Relaxed crystal structures

Ti3O5 (C2/m), no spin, relaxed in r2SCAN:
{"group": "C2/m", "cell": {"a": 9.719, "b": 3.829, "c": 9.288, "beta": 91.14}, "sites": [["Ti", "4i", 0.0563, 0, 0.3608], ["Ti", "4i", 0.131, 0, 0.0444], ["Ti", "4i", 0.2204, 0, 0.7367], ["O", "4i", 0.0427, 0, 0.8469], ["O", "4i", 0.129, 0, 0.5575], ["O", "4i", 0.2425, 0, 0.2435], ["O", "4i", 0.3267, 0, 0.9446], ["O", "4i", 0.4121, 0, 0.6594]]}
